Relaxed point defects in Ca4ZrTi3Ge4O20 (P-1)

Each is one defect in a periodic cell, named by the atoms that it adds and removes. Nearby atoms may have rearranged, and its site needn't be the most stable one. Unless it was free, the lattice is the bulk crystal's, which may come from another functional.

V in place of one Ti atom (Ca12Ge12O60Ti8VZr3, charge -1, atomic moments summing to 1.9 μB), loosely relaxed in HSE06:
96
Lattice="-6.3004 8.1065 -0.1263 7.1966 2.9324 7.4232 6.5007 5.0734 -7.2727" pbc="T T T"
O -0.106 11.496 -6.162
Ge 1.001 10.145 -5.958
O 5.627 6.139 -5.77
Ti 5.051 7.842 -5.433
O 3.185 7.176 -5.093
O 4.382 9.573 -5.053
O 3.924 12.216 -4.86
O 1.812 10.299 -4.402
Ca 5.66 4.937 -3.838
O 1.277 5.639 -3.78
O 7.96 5.604 -3.693
Ti 3.62 10.603 -3.686
O 5.566 7.503 -3.517
Ca 1.202 8.202 -3.482
Ca 7.869 8.149 -3.399
O -1.254 10.945 -3.033
O 5.407 10.886 -2.94
O -3.349 9.047 -2.579
O 3.298 9 -2.475
O 2.473 3.579 -2.279
Ge -2.306 7.639 -2.341
O 2.847 11.65 -2.306
O 3.655 5.972 -2.197
Ge 4.348 7.605 -2.24
O 4.027 14.054 -2.243
Ge 11.021 7.582 -2.139
Ti 1.791 5.289 -1.879
Ti 2.171 13.357 -1.916
O -0.063 4.63 -1.569
O 6.618 4.591 -1.498
O 1.212 7.006 -1.522
Ge -0.431 11.101 -1.49
O 6.859 12.708 -1.467
O 7.878 6.971 -1.438
Ge 6.219 11.077 -1.388
O 0.679 9.763 -1.254
O 7.331 9.731 -1.154
O -1.553 7.779 -0.759
O 5.104 7.711 -0.661
O 11.765 7.688 -0.557
Ca 2.507 2.38 -0.325
Ca 2.855 10.451 -0.343
Ca 9.502 10.448 -0.24
O -1.937 3.158 -0.097
O 4.739 3.138 -0.008
Zr 0.351 8.082 -0.009
O 5.074 11.154 -0.028
O 2.664 12.976 0.021
O 2.281 4.888 0.057
Zr 7.022 8.04 0.063
O 9.344 12.936 0.135
Ca -2.151 5.679 0.229
Ca 4.955 13.674 0.265
Ca 4.511 5.662 0.389
O -4.377 8.443 0.602
O 2.281 8.399 0.691
O 8.933 8.372 0.789
O 0.039 6.364 1.165
O 6.713 6.335 1.263
Ge 1.144 5.027 1.412
O 0.407 3.427 1.547
Ge 7.829 5.002 1.504
O -0.503 9.13 1.48
O 0.791 11.505 1.498
O 6.171 9.092 1.572
O 7.439 11.48 1.592
Ti 5.22 2.775 1.949
Ti 5.584 10.818 1.907
Ge -3.619 8.542 2.176
O 3.73 10.137 2.243
O 3.358 2.075 2.274
O 4.56 4.453 2.32
Ge 3.022 8.503 2.284
O 4.917 12.547 2.27
Ge 9.695 8.471 2.364
O 4.074 7.098 2.494
O 10.749 7.081 2.601
O 1.974 5.179 2.949
O 8.648 5.161 3.047
Ca -0.481 7.971 3.466
O 1.789 8.6 3.53
Ca 6.138 7.945 3.552
Ti 4.144 13.573 3.646
Ti 3.749 5.516 3.736
O -0.567 10.524 3.724
O 6.117 10.514 3.802
Ca 1.754 11.132 3.84
O 5.585 5.794 4.424
O 3.454 3.889 4.901
O 3.011 6.495 5.05
O 4.276 8.924 5.105
V 2.327 8.259 5.455
O 1.73 10.031 5.8
Ge 6.396 5.957 5.97
O 7.521 4.64 6.216
Zr 0.911 11.026 7.276
